Relaxed structures: RbScTe2

A uniaxial stress strained RbScTe2 along [1-100]. Positive strain is tensile. Indices refer to the conventional cell of the ordered crystal (R-3m). The atoms and the rest of the lattice relaxed, so that the only stress is the imposed one.

RbScTe2 (R-3m), -1% uniaxial strain along [1-100], relaxed in r2SCAN (our DFT code):
{"group": "C2/m", "cell": {"a": 7.429, "b": 4.344, "c": 8.832, "beta": 106.58}, "sites": [["Rb", "2a", 0, 0, 0], ["Sc", "2d", 0, 0.5, 0.5], ["Te", "4i", 0.2304, 0, 0.6902]]}

RbScTe2 (R-3m), -1% uniaxial strain along [1-100], relaxed in PBEsol (our DFT code):
{"group": "C2/m", "cell": {"a": 7.305, "b": 4.273, "c": 8.733, "beta": 106.51}, "sites": [["Rb", "2a", 0, 0, 0], ["Sc", "2d", 0, 0.5, 0.5], ["Te", "4i", 0.2307, 0, 0.6914]]}

RbScTe2 (R-3m), -1% uniaxial strain along [1-100], relaxed in LDA (GPAW):
{"group": "C2/m", "cell": {"a": 7.206, "b": 4.215, "c": 8.598, "beta": 106.55}, "sites": [["Rb", "2a", 0, 0, 0], ["Sc", "2d", 0, 0.5, 0.5], ["Te", "4i", 0.2312, 0, 0.693]]}

RbScTe2 (R-3m), -0.5% uniaxial strain along [1-100], relaxed in r2SCAN (our DFT code):
{"group": "C2/m", "cell": {"a": 7.466, "b": 4.338, "c": 8.819, "beta": 106.53}, "sites": [["Rb", "2a", 0, 0, 0], ["Sc", "2d", 0, 0.5, 0.5], ["Te", "4i", 0.2302, 0, 0.6901]]}

RbScTe2 (R-3m), -0.5% uniaxial strain along [1-100], relaxed in PBEsol (our DFT code):
{"group": "C2/m", "cell": {"a": 7.342, "b": 4.266, "c": 8.72, "beta": 106.45}, "sites": [["Rb", "2a", 0, 0, 0], ["Sc", "2d", 0, 0.5, 0.5], ["Te", "4i", 0.2305, 0, 0.6912]]}

RbScTe2 (R-3m), -0.5% uniaxial strain along [1-100], relaxed in LDA (GPAW):
{"group": "C2/m", "cell": {"a": 7.242, "b": 4.208, "c": 8.585, "beta": 106.49}, "sites": [["Rb", "2a", 0, 0, 0], ["Sc", "2d", 0, 0.5, 0.5], ["Te", "4i", 0.2311, 0, 0.6928]]}

RbScTe2 (R-3m), +0.5% uniaxial strain along [1-100], relaxed in r2SCAN (our DFT code):
{"group": "C2/m", "cell": {"a": 7.541, "b": 4.326, "c": 8.795, "beta": 106.47}, "sites": [["Rb", "2a", 0, 0, 0], ["Sc", "2d", 0, 0.5, 0.5], ["Te", "4i", 0.2298, 0, 0.6898]]}

RbScTe2 (R-3m), +0.5% uniaxial strain along [1-100], relaxed in PBEsol (our DFT code):
{"group": "C2/m", "cell": {"a": 7.415, "b": 4.254, "c": 8.695, "beta": 106.36}, "sites": [["Rb", "2a", 0, 0, 0], ["Sc", "2d", 0, 0.5, 0.5], ["Te", "4i", 0.2302, 0, 0.691]]}

RbScTe2 (R-3m), +0.5% uniaxial strain along [1-100], relaxed in LDA (GPAW):
{"group": "C2/m", "cell": {"a": 7.315, "b": 4.196, "c": 8.558, "beta": 106.4}, "sites": [["Rb", "2a", 0, 0, 0], ["Sc", "2d", 0, 0.5, 0.5], ["Te", "4i", 0.2308, 0, 0.6926]]}

RbScTe2 (R-3m), +1% uniaxial strain along [1-100], relaxed in r2SCAN (our DFT code):
{"group": "C2/m", "cell": {"a": 7.579, "b": 4.32, "c": 8.783, "beta": 106.44}, "sites": [["Rb", "2a", 0, 0, 0], ["Sc", "2d", 0, 0.5, 0.5], ["Te", "4i", 0.2296, 0, 0.6897]]}

RbScTe2 (R-3m), +1% uniaxial strain along [1-100], relaxed in PBEsol (our DFT code):
{"group": "C2/m", "cell": {"a": 7.452, "b": 4.248, "c": 8.682, "beta": 106.33}, "sites": [["Rb", "2a", 0, 0, 0], ["Sc", "2d", 0, 0.5, 0.5], ["Te", "4i", 0.23, 0, 0.6908]]}

RbScTe2 (R-3m), +1% uniaxial strain along [1-100], relaxed in LDA (GPAW):
{"group": "C2/m", "cell": {"a": 7.351, "b": 4.191, "c": 8.545, "beta": 106.36}, "sites": [["Rb", "2a", 0, 0, 0], ["Sc", "2d", 0, 0.5, 0.5], ["Te", "4i", 0.2306, 0, 0.6925]]}

RbScTe2 (R-3m), +1% uniaxial strain along [1-100], other dimensions held, relaxed in r2SCAN (our DFT code):
{"group": "C2/m", "cell": {"a": 7.579, "b": 4.332, "c": 8.814, "beta": 106.65}, "sites": [["Rb", "2a", 0, 0, 0], ["Sc", "2d", 0, 0.5, 0.5], ["Te", "4i", 0.23, 0, 0.6893]]}

RbScTe2 (R-3m), +1% uniaxial strain along [1-100], other dimensions held, relaxed in PBEsol (our DFT code):
{"group": "C2/m", "cell": {"a": 7.452, "b": 4.26, "c": 8.715, "beta": 106.56}, "sites": [["Rb", "2a", 0, 0, 0], ["Sc", "2d", 0, 0.5, 0.5], ["Te", "4i", 0.2305, 0, 0.6904]]}

RbScTe2 (R-3m), +1% uniaxial strain along [1-100], other dimensions held, relaxed in LDA (GPAW):
{"group": "C2/m", "cell": {"a": 7.351, "b": 4.202, "c": 8.579, "beta": 106.6}, "sites": [["Rb", "2a", 0, 0, 0], ["Sc", "2d", 0, 0.5, 0.5], ["Te", "4i", 0.231, 0, 0.692]]}
